Relaxed structures: P63/mmc LiO(0001) on Pnma SrCaSn(100)

6 cells of LiO(0001) on 1 of SrCaSn(100), with [01-10] along [010]; the film is strained by +3.3% and −4.3% in the plane and +0.3% along its normal. The learned potential PET-MAD placed the film on the substrate, for up to three pairs of terminations. DFT then relaxed up to 6 Å on each side of the interface, with the rest of the substrate held and the rest of the film rigid, and the same atoms of each slab alone.

The interface (12 Ca, 60 Li, 60 O, 12 Sn and 12 Sr atoms), relaxed in r2SCAN+rVV10:
156
Lattice="5.1412 0 0 0 9.6068 0 0 0 57.6" pbc="T T F"
Sr 1.284 7.885 7.202
Ca 1.282 3.959 7.836
Sn 3.857 5.95 8.456
Sn 1.285 1.097 9.047
Ca 3.857 9.056 9.693
Sr 3.857 3.086 10.662
Sr 1.288 6.578 11.092
Ca 1.284 0.694 12.202
Sn 3.856 8.554 12.903
Sn 1.285 3.751 13.136
Ca 3.856 5.484 13.869
Sr 3.856 1.752 14.942
Sr 1.285 7.855 15.306
Ca 1.285 4.123 16.379
Sn 3.856 5.856 17.111
Sn 1.285 1.053 17.345
Ca 3.856 8.927 18.078
Sr 3.856 3.052 19.151
Sr 1.285 6.555 19.514
Ca 1.285 0.68 20.587
Sn 3.856 8.554 21.32
Sn 1.285 3.751 21.553
Ca 3.856 5.484 22.286
Sr 3.856 1.752 23.359
Sr 1.285 7.855 23.723
Ca 1.285 4.123 24.796
Sn 3.856 5.856 25.528
Sn 1.285 1.053 25.762
Ca 3.852 8.881 26.541
Sr 3.891 3.015 27.41
Sr 1.271 6.499 28.011
Ca 1.291 0.384 29.159
Sn 1.382 3.687 29.724
Sn 3.857 8.231 29.682
O 1.364 1.865 30.857
O 0.929 4.924 31.382
Ca 3.848 5.371 31.398
Sr 3.931 1.728 31.518
Li 1.347 7.066 31.806
Li 1.238 0.542 32.433
Li 1.259 3.216 32.385
O 3.003 3.599 33.055
O 2.983 6.683 33.074
O 0.46 8.38 33.085
O 2.916 0.399 33.28
O 0.344 1.93 33.502
Li 2.03 5.173 33.77
Li 2.271 8.307 33.806
Li 4.678 0.266 33.938
Li 4.769 6.77 33.906
Li 4.711 3.595 33.975
Li 2.079 1.936 34.138
O 2.958 3.532 34.587
O 0.39 5.154 34.557
O 2.996 6.721 34.601
O 0.494 8.367 34.637
O 2.99 0.405 34.79
Li 1.284 3.94 35.747
Li 3.98 5.205 35.683
Li 1.267 6.589 35.678
Li 3.913 8.29 35.821
Li 1.379 0.112 35.874
Li 3.876 1.938 35.85
O 4.804 0.32 36.908
O 2.231 1.898 36.914
O 4.804 3.517 36.906
O 2.253 5.15 36.922
O 4.8 6.75 36.918
O 2.239 8.322 36.925
Li 3.046 0.326 37.676
Li 0.475 1.927 37.676
Li 3.046 3.529 37.676
Li 0.475 5.13 37.676
Li 3.046 6.731 37.676
Li 0.475 8.332 37.676
O 4.795 0.325 38.444
O 2.224 1.926 38.444
O 4.795 3.527 38.444
O 2.224 5.128 38.444
O 4.795 6.729 38.444
O 2.224 8.33 38.444
Li 1.341 0.327 39.572
Li 3.912 1.928 39.572
Li 1.341 3.529 39.572
Li 3.912 5.13 39.572
Li 1.341 6.731 39.572
Li 3.912 8.332 39.572
O 3.03 0.326 40.699
O 0.459 1.927 40.699
O 3.03 3.528 40.699
O 0.459 5.129 40.699
O 3.03 6.73 40.699
O 0.459 8.331 40.699
Li 4.779 0.326 41.468
Li 2.209 1.928 41.468
Li 4.779 3.529 41.468
Li 2.209 5.13 41.468
Li 4.779 6.731 41.468
Li 2.209 8.332 41.468
O 3.031 0.328 42.238
O 0.46 1.929 42.238
O 3.031 3.53 42.238
O 0.46 5.132 42.238
O 3.031 6.733 42.238
O 0.46 8.334 42.238
Li 1.343 0.326 43.365
Li 3.913 1.927 43.365
Li 1.343 3.528 43.365
Li 3.913 5.13 43.365
Li 1.343 6.731 43.365
Li 3.913 8.332 43.365
O 4.794 0.327 44.492
O 2.224 1.928 44.492
O 4.794 3.529 44.492
O 2.224 5.13 44.492
O 4.794 6.731 44.492
O 2.224 8.333 44.492
Li 3.046 0.326 45.262
Li 0.475 1.927 45.262
Li 3.046 3.529 45.262
Li 0.475 5.13 45.262
Li 3.046 6.731 45.262
Li 0.475 8.332 45.262
O 4.795 0.325 46.03
O 2.224 1.926 46.03
O 4.795 3.527 46.03
O 2.224 5.128 46.03
O 4.795 6.729 46.03
O 2.224 8.33 46.03
Li 1.352 0.327 47.138
Li 1.352 3.529 47.138
Li 1.352 6.732 47.138
Li 3.905 1.926 47.154
Li 3.905 5.128 47.154
Li 3.905 8.33 47.154
O 0.453 1.927 48.179
O 0.453 5.129 48.179
O 0.453 8.332 48.179
O 3.07 0.325 48.332
O 3.07 3.527 48.332
O 3.07 6.729 48.332
Li 4.886 0.326 48.998
Li 4.886 3.529 48.998
Li 4.886 6.731 48.998
Li 2.111 1.928 49.11
Li 2.111 5.13 49.11
Li 2.111 8.332 49.11
O 0.395 1.927 49.704
O 0.395 5.13 49.704
O 0.395 8.332 49.704
O 3.061 0.326 49.859
O 3.061 3.528 49.859
O 3.061 6.73 49.859
Li 3.886 1.926 50.453
Li 3.886 5.128 50.453
Li 3.886 8.331 50.453

The strained slab of P63/mmc LiO(0001) alone (60 Li and 60 O atoms), relaxed in r2SCAN+rVV10:
120
Lattice="5.1412 0 0 0 9.6068 0 0 0 32" pbc="T T F"
Li 1.318 0.321 6.979
Li 1.318 3.523 6.979
Li 1.318 6.726 6.978
O 0.489 1.923 7.564
O 0.489 5.125 7.563
O 0.489 8.327 7.563
O 2.963 0.321 7.75
O 2.963 3.524 7.75
O 2.963 6.726 7.75
Li 4.68 0.322 8.339
Li 4.68 3.524 8.338
Li 4.68 6.726 8.338
Li 2.323 1.923 8.464
Li 2.322 5.125 8.464
Li 2.322 8.327 8.464
O 0.498 1.923 9.091
O 0.498 5.125 9.09
O 0.498 8.327 9.09
O 3.035 0.321 9.271
O 3.035 3.524 9.271
O 3.035 6.726 9.271
Li 1.343 0.322 10.305
Li 3.93 1.923 10.332
Li 1.343 3.524 10.305
Li 3.93 5.125 10.332
Li 1.343 6.727 10.305
Li 3.93 8.327 10.331
O 4.801 0.322 11.441
O 2.228 1.923 11.446
O 4.801 3.524 11.441
O 2.228 5.125 11.446
O 4.801 6.726 11.441
O 2.228 8.327 11.446
Li 3.046 0.322 12.203
Li 0.476 1.923 12.203
Li 3.046 3.524 12.203
Li 0.476 5.125 12.203
Li 3.046 6.726 12.203
Li 0.476 8.327 12.203
O 4.795 0.32 12.971
O 2.225 1.921 12.971
O 4.795 3.522 12.971
O 2.225 5.123 12.971
O 4.795 6.724 12.971
O 2.225 8.326 12.971
Li 1.342 0.322 14.099
Li 3.913 1.923 14.099
Li 1.342 3.525 14.099
Li 3.913 5.126 14.099
Li 1.342 6.727 14.099
Li 3.913 8.328 14.099
O 3.03 0.321 15.226
O 0.46 1.922 15.226
O 3.03 3.523 15.226
O 0.46 5.124 15.226
O 3.03 6.726 15.226
O 0.46 8.327 15.226
Li 4.78 0.322 15.995
Li 2.209 1.923 15.995
Li 4.78 3.524 15.995
Li 2.209 5.125 15.995
Li 4.78 6.726 15.995
Li 2.209 8.328 15.995
O 3.031 0.324 16.765
O 0.461 1.925 16.765
O 3.031 3.526 16.765
O 0.461 5.127 16.765
O 3.031 6.728 16.765
O 0.461 8.329 16.765
Li 1.343 0.322 17.892
Li 3.914 1.923 17.892
Li 1.343 3.524 17.892
Li 3.914 5.125 17.892
Li 1.343 6.726 17.892
Li 3.914 8.327 17.892
O 4.795 0.322 19.02
O 2.224 1.923 19.02
O 4.795 3.525 19.02
O 2.224 5.126 19.02
O 4.795 6.727 19.02
O 2.224 8.328 19.02
Li 3.046 0.322 19.79
Li 0.476 1.923 19.79
Li 3.046 3.524 19.79
Li 0.476 5.125 19.79
Li 3.046 6.726 19.79
Li 0.476 8.327 19.79
O 4.795 0.32 20.558
O 2.225 1.921 20.558
O 4.795 3.522 20.558
O 2.225 5.123 20.558
O 4.795 6.724 20.558
O 2.225 8.326 20.558
Li 1.353 0.323 21.666
Li 3.906 1.921 21.681
Li 1.353 3.525 21.666
Li 3.906 5.123 21.681
Li 1.353 6.727 21.666
Li 3.906 8.326 21.681
O 0.454 1.923 22.706
O 0.454 5.125 22.706
O 0.454 8.327 22.706
O 3.07 0.321 22.859
O 3.07 3.523 22.859
O 3.07 6.725 22.859
Li 4.887 0.322 23.525
Li 4.887 3.524 23.525
Li 4.887 6.726 23.525
Li 2.112 1.923 23.637
Li 2.112 5.125 23.637
Li 2.112 8.328 23.637
O 0.396 1.923 24.231
O 0.396 5.125 24.231
O 0.396 8.327 24.231
O 3.062 0.321 24.386
O 3.062 3.524 24.386
O 3.062 6.726 24.386
Li 3.886 1.922 24.98
Li 3.886 5.124 24.98
Li 3.886 8.326 24.98
